Relaxed surfaces of MnCB13 (Ima2)

Miller indices refer to the conventional cell with roughly a = 5.7 Å, b = 8.0 Å, c = 10.0 Å. A slab's termination, or an adsorbate's site, needn't be the most stable one. Unless it was free, the lattice is the bulk crystal's, which may come from another functional.

A (001) slab (104 B, 8 C and 8 Mn atoms, net moment 0.3 μB), relaxed in r2SCAN with the first 66 atoms held:
120
Lattice="5.7328 0 0 0 7.8634 0 0 0 34.184" pbc="T T F"
B 1.433 2.113 11.398
B 4.3 5.75 11.398
B 4.3 1.019 11.467
B 1.433 6.844 11.467
Mn 4.3 3.052 12.116
Mn 1.433 4.811 12.116
B 1.433 2.108 13.04
B 4.3 5.755 13.04
C 4.3 1.025 13.163
C 1.433 6.838 13.163
B 1.433 0.521 13.797
B 4.3 7.342 13.797
B 2.911 1.563 13.887
B 5.688 1.563 13.887
B 0.045 6.3 13.887
B 2.822 6.3 13.887
B 0.521 3.235 14.043
B 2.345 3.235 14.043
B 3.387 4.628 14.043
B 5.212 4.628 14.043
B 0.521 0.699 15.359
B 2.345 0.699 15.359
B 3.388 7.165 15.359
B 5.212 7.165 15.359
B 2.874 2.381 15.546
B 5.725 2.381 15.546
B 0.008 5.483 15.546
B 2.859 5.483 15.546
B 1.433 3.377 15.553
B 4.3 4.486 15.553
B 1.433 1.818 16.374
B 4.3 2.912 16.443
B 1.433 4.951 16.443
B 4.3 6.045 16.374
Mn 4.3 0.88 17.092
Mn 1.433 6.984 17.092
B 1.433 1.824 18.016
B 4.3 6.04 18.016
C 4.3 2.906 18.139
C 1.433 4.957 18.139
B 1.433 3.411 18.773
B 4.3 4.453 18.773
B 2.911 2.368 18.863
B 5.688 2.368 18.863
B 0.045 5.495 18.863
B 2.822 5.495 18.863
B 0.521 0.696 19.019
B 2.345 0.696 19.019
B 3.387 7.167 19.019
B 5.212 7.167 19.019
B 0.521 3.233 20.335
B 2.345 3.233 20.335
B 3.388 4.63 20.335
B 5.212 4.63 20.335
B 1.433 0.554 20.529
B 2.874 1.551 20.522
B 5.725 1.551 20.522
B 0.008 6.312 20.522
B 2.859 6.312 20.522
B 4.3 7.309 20.529
B 1.433 2.113 21.35
B 4.3 5.75 21.35
B 4.3 1.019 21.419
B 1.433 6.844 21.419
Mn 4.3 3.052 22.068
Mn 1.433 4.811 22.068
Mn 1.433 6.984 7.722
B 1.433 1.762 8.052
B 4.3 6.072 8.063
C 1.433 4.934 8.422
C 4.3 2.954 8.502
B 1.433 3.387 8.779
B 4.3 4.481 8.796
B 2.906 2.342 8.884
B 5.693 2.342 8.884
B 0.025 5.505 8.926
B 2.841 5.505 8.926
B 0.518 0.697 9.096
B 2.348 0.697 9.096
B 3.398 7.178 9.077
B 5.201 7.178 9.077
B 0.525 3.223 10.369
B 2.341 3.223 10.369
B 3.387 4.63 10.392
B 5.212 4.63 10.392
B 1.433 0.542 10.616
B 2.873 1.544 10.591
B 5.726 1.544 10.591
B 0.002 6.316 10.596
B 2.865 6.316 10.596
B 4.3 7.324 10.608
B 1.433 2.128 23.021
B 4.3 5.707 23.002
C 4.3 1.031 23.102
C 1.433 6.815 23.09
B 1.433 0.489 23.717
B 4.3 7.328 23.691
B 2.901 1.53 23.825
B 5.698 1.53 23.825
B 0.04 6.298 23.809
B 2.826 6.298 23.809
B 0.522 3.213 24.075
B 2.344 3.213 24.075
B 3.382 4.624 24.058
B 5.217 4.624 24.058
B 3.398 7.176 25.231
B 5.201 7.176 25.231
B 0.545 0.612 25.273
B 2.322 0.612 25.273
B 0.035 2.254 25.528
B 2.832 2.254 25.528
B 2.878 5.564 25.506
B 5.721 5.564 25.506
B 4.3 4.557 25.611
B 1.433 3.271 25.674
B 4.3 2.939 25.933
B 1.433 4.907 25.935
B 1.433 1.663 26.318
B 4.3 6.156 26.29
Mn 4.3 0.775 26.623

A (110) slab (156 B, 12 C and 12 Mn atoms), relaxed in r2SCAN with the first 60 atoms held:
180
Lattice="9.7313 0 0 0 9.952 0 0 0 27.0691" pbc="T T F"
B 9.552 1.739 11.776
C 9.547 3.435 11.772
B 4.686 6.715 11.776
C 4.681 8.411 11.772
Mn 4.799 2.388 11.858
Mn 9.665 7.364 11.858
B 6.61 4.315 12.05
B 1.744 9.291 12.05
B 6.612 0.655 12.051
B 2.746 0.842 12.126
B 2.778 4.158 12.103
B 1.746 5.631 12.051
B 7.612 5.818 12.126
B 7.643 9.134 12.103
B 8.282 0.842 12.614
B 8.294 4.158 12.578
B 3.417 5.818 12.614
B 3.428 9.134 12.578
B 1.092 0.849 12.703
B 1.065 4.068 12.683
B 5.958 5.825 12.703
B 5.931 9.044 12.683
B 6.979 1.67 13.448
B 2.113 6.646 13.448
B 3.794 0.655 13.544
B 5.537 0.655 13.525
B 6.983 3.312 13.451
B 3.796 4.315 13.545
B 5.535 4.315 13.524
B 0.671 5.631 13.525
B 8.659 5.631 13.544
B 2.118 8.288 13.451
B 0.669 9.291 13.524
B 8.661 9.291 13.545
B 2.352 1.67 13.622
B 2.348 3.312 13.618
B 7.218 6.646 13.622
B 7.213 8.288 13.618
B 8.239 0.849 14.366
B 8.266 4.068 14.386
B 3.373 5.825 14.366
B 3.4 9.044 14.386
B 1.049 0.842 14.455
B 1.037 4.158 14.492
B 5.914 5.818 14.455
B 5.902 9.134 14.492
B 6.584 0.842 14.943
B 1.719 5.818 14.943
B 2.719 0.655 15.018
B 6.553 4.158 14.966
B 2.721 4.315 15.02
B 7.585 5.631 15.018
B 1.687 9.134 14.966
B 7.587 9.291 15.02
Mn 4.532 2.388 15.211
Mn 9.397 7.364 15.211
B 9.51 1.739 15.293
C 9.515 3.435 15.297
B 4.645 6.715 15.293
C 4.65 8.411 15.297
B 6.178 0.772 7.488
B 3.151 1.783 7.515
Mn 7.425 2.491 7.527
C 3.15 3.294 7.538
B 6.109 4.174 7.484
B 1.313 5.748 7.488
B 8.017 6.759 7.515
Mn 2.559 7.467 7.529
C 8.015 8.27 7.538
B 1.244 9.149 7.484
B 0.23 0.536 7.591
B 0.291 4.421 7.622
B 5.095 5.512 7.591
B 5.156 9.397 7.622
B 1.832 0.82 7.89
B 6.698 5.796 7.89
B 4.489 0.904 7.997
B 4.413 4.043 8.032
B 1.913 4.12 7.974
B 9.354 5.88 7.997
B 9.279 9.019 8.032
B 6.779 9.096 7.974
B 0.544 1.672 8.783
B 0.564 3.303 8.837
B 5.409 6.648 8.783
B 5.43 8.279 8.837
B 8.86 0.65 8.901
B 7.144 4.369 8.924
B 8.878 4.353 8.898
B 3.995 5.625 8.901
B 2.279 9.345 8.924
B 4.012 9.329 8.898
B 7.169 0.612 8.953
B 5.764 1.654 8.989
B 5.726 3.319 9.009
B 2.303 5.588 8.953
B 0.899 6.63 8.988
B 0.86 8.295 9.009
B 1.866 0.939 9.723
B 6.732 5.915 9.723
B 1.896 4.044 9.797
B 6.762 9.02 9.796
B 4.431 0.87 9.854
B 4.386 4.161 9.899
B 9.297 5.846 9.853
B 9.252 9.137 9.899
B 0.187 0.862 10.299
B 0.175 4.16 10.348
B 5.053 5.838 10.299
B 5.041 9.136 10.348
B 6.098 0.641 10.368
B 6.08 4.35 10.369
B 1.232 5.616 10.368
B 1.214 9.326 10.369
B 3.11 1.707 10.617
B 7.976 6.683 10.617
C 3.131 3.45 10.659
C 7.997 8.427 10.659
Mn 7.799 2.404 10.791
Mn 2.933 7.38 10.791
Mn 1.532 2.404 16.278
Mn 6.397 7.38 16.278
C 6.199 3.451 16.41
C 1.334 8.426 16.41
B 6.22 1.707 16.452
B 1.355 6.683 16.452
B 3.233 0.64 16.701
B 9.156 4.16 16.721
B 3.251 4.35 16.7
B 8.098 5.617 16.701
B 4.29 9.136 16.721
B 8.117 9.326 16.7
B 9.144 0.862 16.77
B 4.278 5.838 16.77
B 4.9 0.87 17.216
B 4.945 4.161 17.17
B 0.034 5.846 17.215
B 0.079 9.137 17.17
B 7.464 0.939 17.346
B 7.434 4.044 17.273
B 2.599 5.915 17.346
B 2.569 9.02 17.273
B 2.162 0.612 18.116
B 3.567 1.654 18.081
B 3.605 3.319 18.06
B 2.186 4.369 18.145
B 7.027 5.588 18.116
B 8.432 6.63 18.081
B 8.471 8.295 18.06
B 7.052 9.345 18.145
B 0.47 0.649 18.168
B 8.767 3.303 18.232
B 0.453 4.353 18.171
B 5.336 5.625 18.168
B 3.901 8.279 18.232
B 5.319 9.329 18.171
B 8.787 1.672 18.286
B 3.921 6.648 18.286
B 4.918 4.043 19.037
B 0.052 9.019 19.037
B 4.842 0.904 19.072
B 7.418 4.12 19.095
B 9.708 5.88 19.072
B 2.552 9.096 19.095
B 7.499 0.82 19.179
B 2.633 5.796 19.179
B 9.04 4.421 19.447
B 4.175 9.397 19.447
B 9.101 0.536 19.478
Mn 1.906 2.491 19.54
C 6.181 3.294 19.531
B 4.236 5.512 19.478
Mn 6.772 7.467 19.542
C 1.316 8.27 19.531
B 3.152 0.772 19.581
B 6.18 1.783 19.554
B 3.221 4.173 19.585
B 8.018 5.748 19.582
B 1.314 6.759 19.554
B 8.087 9.15 19.585

A (001) slab (104 B, 8 C and 8 Mn atoms, net moment 0.2 μB), relaxed in r2SCAN with the first 60 atoms held:
120
Lattice="5.7328 0 0 0 7.8634 0 0 0 33.2603" pbc="T T F"
B 1.433 2.108 12.116
B 4.3 5.755 12.116
C 4.3 1.025 12.24
C 1.433 6.838 12.24
B 1.433 0.521 12.873
B 4.3 7.342 12.873
B 2.911 1.563 12.963
B 5.688 1.563 12.963
B 0.045 6.3 12.963
B 2.822 6.3 12.963
B 0.521 3.235 13.119
B 2.345 3.235 13.119
B 3.387 4.628 13.119
B 5.212 4.628 13.119
B 0.521 0.699 14.435
B 2.345 0.699 14.435
B 3.388 7.165 14.435
B 5.212 7.165 14.435
B 2.874 2.381 14.622
B 5.725 2.381 14.622
B 1.433 3.377 14.629
B 4.3 4.486 14.629
B 0.008 5.483 14.622
B 2.859 5.483 14.622
B 1.433 1.818 15.45
B 4.3 6.045 15.45
B 4.3 2.912 15.519
B 1.433 4.951 15.519
Mn 4.3 0.88 16.168
Mn 1.433 6.984 16.168
B 1.433 1.824 17.092
B 4.3 6.04 17.092
C 4.3 2.906 17.216
C 1.433 4.957 17.216
B 1.433 3.411 17.849
B 4.3 4.453 17.849
B 2.911 2.368 17.939
B 5.688 2.368 17.939
B 0.045 5.495 17.939
B 2.822 5.495 17.939
B 0.521 0.696 18.095
B 2.345 0.696 18.095
B 3.387 7.167 18.095
B 5.212 7.167 18.095
B 0.521 3.233 19.411
B 2.345 3.233 19.411
B 3.388 4.63 19.411
B 5.212 4.63 19.411
B 1.433 0.554 19.605
B 2.874 1.551 19.598
B 5.725 1.551 19.598
B 0.008 6.312 19.598
B 2.859 6.312 19.598
B 4.3 7.309 19.605
B 1.433 2.113 20.426
B 4.3 5.75 20.426
B 4.3 1.019 20.495
B 1.433 6.844 20.495
Mn 4.3 3.052 21.144
Mn 1.433 4.811 21.144
B 1.433 1.804 7.342
B 4.3 6.06 7.342
C 4.3 2.953 7.553
C 1.433 4.911 7.553
B 1.433 3.396 7.892
B 4.3 4.467 7.892
B 2.931 2.337 7.989
B 5.668 2.337 7.989
B 0.065 5.526 7.989
B 2.802 5.526 7.989
B 0.511 0.664 8.151
B 2.355 0.664 8.151
B 3.378 7.2 8.151
B 5.221 7.2 8.151
B 0.517 3.23 9.468
B 2.35 3.23 9.468
B 3.383 4.633 9.468
B 5.216 4.633 9.468
B 1.433 0.548 9.675
B 2.875 1.542 9.67
B 5.724 1.542 9.67
B 0.008 6.321 9.67
B 2.858 6.321 9.67
B 4.3 7.315 9.675
B 4.3 1.009 10.537
B 1.433 2.133 10.456
B 4.3 5.73 10.456
B 1.433 6.854 10.537
Mn 4.3 3.045 11.231
Mn 1.433 4.818 11.232
B 1.433 2.159 22.093
B 4.3 5.702 22.095
C 4.3 1.039 22.178
C 1.433 6.82 22.177
B 1.433 0.521 22.757
B 4.3 7.34 22.76
B 2.904 1.556 22.895
B 5.695 1.556 22.895
B 0.039 6.304 22.897
B 2.827 6.304 22.897
B 0.517 3.225 23.194
B 2.349 3.225 23.194
B 3.383 4.635 23.194
B 5.216 4.635 23.194
B 0.537 0.65 24.295
B 2.33 0.65 24.295
B 3.403 7.208 24.298
B 5.197 7.208 24.298
B 0.035 2.258 24.637
B 2.832 2.258 24.637
B 2.9 5.599 24.638
B 5.699 5.599 24.638
B 1.433 3.276 24.784
B 4.3 4.582 24.782
B 4.3 2.929 25.069
B 1.433 4.928 25.074
B 1.433 1.599 25.469
B 4.3 6.256 25.462
Mn 4.3 0.694 25.928
Mn 1.433 7.173 25.941

A (101) slab (156 B, 12 C and 12 Mn atoms, net moment 1.9 μB), relaxed in r2SCAN with the first 76 atoms held:
180
Lattice="7.8634 0 0 0 11.4851 0 0 0 29.1826" pbc="T T F"
B 3.377 0.02 12.108
B 7.167 3.999 12.144
B 7.309 5.763 12.108
B 3.235 9.742 12.144
B 1.818 0.731 12.517
B 2.368 3.626 12.479
B 5.75 6.474 12.517
B 6.3 9.368 12.479
B 4.951 0.791 12.552
B 5.495 3.581 12.556
B 1.019 6.534 12.552
B 1.563 9.324 12.556
B 4.63 5.139 12.801
B 0.699 10.882 12.801
Mn 6.984 1.354 12.876
Mn 3.052 7.096 12.876
B 0.696 3.479 13.047
B 4.628 9.221 13.047
B 1.824 2.154 13.337
B 1.551 5.045 13.339
B 5.755 7.897 13.337
B 5.483 10.788 13.339
C 4.957 2.261 13.398
B 6.312 5.037 13.353
C 1.025 8.004 13.398
B 2.381 10.78 13.353
B 3.411 2.81 13.715
B 3.233 4.619 13.704
B 7.342 8.552 13.715
B 7.165 10.362 13.704
B 0.696 2.568 14.628
B 0.554 4.332 14.591
B 4.628 8.311 14.628
B 4.486 10.074 14.591
B 2.368 2.15 15.04
B 5.495 2.195 14.963
B 2.113 5.043 15.001
B 6.844 5.103 15.036
B 1.563 7.937 14.963
B 6.3 7.893 15.04
B 2.912 10.846 15.036
B 6.045 10.786 15.001
B 3.233 3.709 15.285
B 7.165 9.451 15.285
Mn 4.811 5.665 15.359
Mn 0.88 11.408 15.359
B 7.167 2.048 15.531
B 3.235 7.791 15.531
B 6.04 0.723 15.821
B 1.551 3.606 15.836
B 6.312 3.614 15.823
B 2.108 6.466 15.821
B 5.483 9.349 15.836
B 2.381 9.357 15.823
C 2.906 0.83 15.882
C 6.838 6.573 15.882
B 4.453 1.379 16.198
B 4.63 3.188 16.188
B 0.521 7.122 16.198
B 0.699 8.931 16.188
B 7.167 1.137 17.112
B 7.309 2.901 17.075
B 3.235 6.88 17.112
B 3.377 8.644 17.075
B 2.368 0.764 17.447
B 6.3 6.507 17.447
B 5.495 0.72 17.524
B 5.75 3.612 17.485
B 1.019 3.672 17.519
B 1.563 6.462 17.524
B 1.818 9.355 17.485
B 4.951 9.415 17.519
B 4.63 2.278 17.769
Mn 3.052 4.235 17.843
B 0.699 8.02 17.769
Mn 6.984 9.977 17.843
B 3.196 0.535 7.191
B 7.192 6.503 7.21
B 7.237 8.423 7.265
B 2.289 1.856 7.387
B 5.927 7.506 7.404
B 6.282 0.606 7.625
B 5.795 5.872 7.646
B 2.41 6.412 7.641
B 1.659 0.307 7.69
Mn 7.549 4.279 7.684
B 5.648 9.11 7.651
B 1.761 3.337 7.793
B 0.766 9.185 7.889
Mn 3.209 10 7.916
B 4.619 0.511 8.047
B 0.781 2.08 8.005
B 4.525 8.073 8.017
B 5.011 3.552 8.127
B 0.758 6.31 8.093
B 5.567 2.04 8.272
B 1.866 4.908 8.349
B 1.697 7.839 8.321
B 5.742 10.626 8.372
C 4.846 4.964 8.498
C 0.863 10.665 8.49
B 7.221 1.56 8.698
B 3.405 5.599 8.786
B 3.302 7.352 8.78
B 7.291 11.287 8.775
B 4.501 1.502 9.582
B 0.603 7.264 9.6
B 0.716 5.419 9.678
B 4.62 11.146 9.669
B 6.117 2.124 9.99
B 5.507 5.014 10.042
B 2.195 7.871 10.028
B 1.55 10.748 10.01
B 2.367 4.95 10.1
B 6.274 10.684 10.094
B 7.159 0.751 10.319
B 3.12 2.176 10.299
Mn 0.834 2.783 10.286
B 7.067 7.926 10.317
B 3.247 6.503 10.352
Mn 4.757 8.54 10.494
B 7.174 4.908 10.553
B 3.221 10.655 10.552
B 2.309 0.722 10.818
B 5.478 0.719 10.83
B 6.083 3.553 10.847
B 6.257 6.466 10.815
C 2.965 3.666 10.947
B 1.567 6.466 10.855
B 2.139 9.302 10.857
C 6.891 9.405 10.949
B 0.682 0.274 11.227
B 4.626 6.013 11.238
B 4.477 4.223 11.254
B 0.54 9.972 11.25
B 0.708 0.641 18.042
B 4.643 6.406 17.988
B 6.274 2.146 18.32
C 1.003 5.149 18.301
B 5.741 5.053 18.265
B 2.352 7.876 18.346
B 5.546 7.961 18.309
B 1.854 10.78 18.271
C 4.988 10.888 18.311
B 1.563 2.201 18.368
B 3.475 11.444 18.625
B 3.258 1.775 18.678
B 7.341 5.694 18.652
B 7.197 7.493 18.67
B 4.617 5.466 19.548
B 4.588 7.296 19.544
B 0.753 11.132 19.589
B 0.571 1.447 19.67
B 1.551 5.095 19.841
B 2.5 10.712 19.94
B 5.643 10.875 19.859
B 6.929 2.284 20.002
B 6.306 5.028 19.971
B 6.146 7.933 20.01
B 2.173 2.176 20.084
B 3.049 7.988 20.051
B 3.351 0.814 20.217
B 7.181 6.544 20.267
B 7.29 10.402 20.261
B 3.218 4.973 20.402
C 7.109 3.754 20.492
C 3.303 9.474 20.543
B 1.741 0.627 20.557
B 6.092 1.008 20.625
Mn 4.655 2.78 20.642
Mn 0.686 8.375 20.618
B 2.208 3.713 20.787
B 2.247 6.52 20.812
B 5.538 6.465 20.798
B 6.183 9.424 20.814
B 3.919 6.521 20.945
B 0.56 4.311 21.005
B 4.723 0.327 21.112
B 0.727 6.079 21.093
B 4.607 10.083 21.102

A (010) slab (104 B, 8 C and 8 Mn atoms), relaxed in r2SCAN with the first 48 atoms held:
120
Lattice="5.7328 0 0 0 9.952 0 0 0 28.9646" pbc="T T F"
Mn 1.433 2.588 11.43
C 1.433 6.517 11.576
B 1.433 8.213 11.57
B 0.045 5.794 12.114
B 2.822 5.794 12.114
B 0.008 9.11 12.102
B 2.859 9.11 12.102
B 4.3 1.664 12.374
B 4.3 3.306 12.369
B 4.3 6.64 12.659
B 4.3 8.282 12.664
B 0.045 0.818 12.919
B 2.822 0.818 12.919
B 0.008 4.134 12.931
B 2.859 4.134 12.931
C 1.433 1.541 13.457
B 1.433 3.237 13.463
Mn 1.433 7.564 13.603
B 3.387 5.637 13.786
B 5.212 5.637 13.786
B 3.388 9.297 13.784
B 5.212 9.297 13.784
B 4.3 4.127 13.928
B 4.3 0.908 13.961
B 1.433 0.908 15.003
B 1.433 4.127 15.037
B 0.521 5.637 15.179
B 2.345 5.637 15.179
B 0.521 9.297 15.181
B 2.345 9.297 15.181
Mn 4.3 7.564 15.362
C 4.3 1.541 15.508
B 4.3 3.237 15.502
B 2.911 0.818 16.046
B 5.688 0.818 16.046
B 2.874 4.134 16.033
B 5.725 4.134 16.033
B 1.433 6.64 16.306
B 1.433 8.282 16.301
B 1.433 1.664 16.59
B 1.433 3.306 16.596
B 2.911 5.794 16.851
B 5.688 5.794 16.851
B 2.874 9.11 16.863
B 5.725 9.11 16.863
C 4.3 6.517 17.389
B 4.3 8.213 17.395
Mn 4.3 2.588 17.534
B 1.433 0.69 7.328
B 1.433 4.221 7.281
B 0.501 9.263 7.293
B 2.365 9.263 7.293
B 0.617 5.595 7.396
B 2.249 5.595 7.396
Mn 4.3 8.245 7.439
B 4.3 3.174 7.834
C 4.3 1.66 7.957
B 2.92 4.142 8.119
B 5.679 4.142 8.119
B 2.952 0.821 8.17
B 5.647 0.821 8.17
B 1.433 8.287 8.426
B 1.433 6.667 8.457
B 1.433 1.658 8.727
B 1.433 3.291 8.711
B 2.957 5.828 8.972
B 5.642 5.828 8.972
B 2.871 9.111 8.99
B 5.728 9.111 8.99
C 4.3 6.523 9.546
B 4.3 8.189 9.554
B 0.528 4.328 9.818
B 2.338 4.328 9.818
B 0.533 0.643 9.855
B 2.333 0.643 9.855
Mn 4.3 2.476 10.025
B 1.433 5.884 10.022
B 1.433 9.067 10.008
B 4.3 5.894 11.073
B 4.3 9.081 11.094
B 3.377 4.339 11.238
B 5.222 4.339 11.238
B 3.38 0.637 11.253
B 5.219 0.637 11.253
B 0.514 0.637 17.711
B 2.353 0.637 17.711
B 0.511 4.339 17.726
B 2.355 4.339 17.726
B 1.433 5.894 17.891
B 1.433 9.081 17.871
Mn 1.433 2.476 18.94
B 4.3 5.884 18.943
B 4.3 9.066 18.957
B 3.4 0.643 19.109
B 5.2 0.643 19.109
B 3.395 4.328 19.147
B 5.204 4.328 19.147
C 1.433 6.523 19.419
B 1.433 8.189 19.411
B 0.091 5.828 19.993
B 2.776 5.828 19.993
B 0.005 9.111 19.974
B 2.862 9.111 19.974
B 4.3 1.658 20.237
B 4.3 3.291 20.254
B 4.3 6.667 20.508
B 4.3 8.287 20.539
B 0.086 0.821 20.795
B 2.781 0.821 20.795
B 0.053 4.142 20.845
B 2.813 4.142 20.845
C 1.433 1.661 21.007
B 1.433 3.174 21.131
Mn 1.433 8.246 21.527
B 4.3 0.691 21.637
B 3.484 5.595 21.569
B 5.116 5.595 21.569
B 4.3 4.221 21.684
B 3.368 9.263 21.672
B 5.232 9.263 21.672
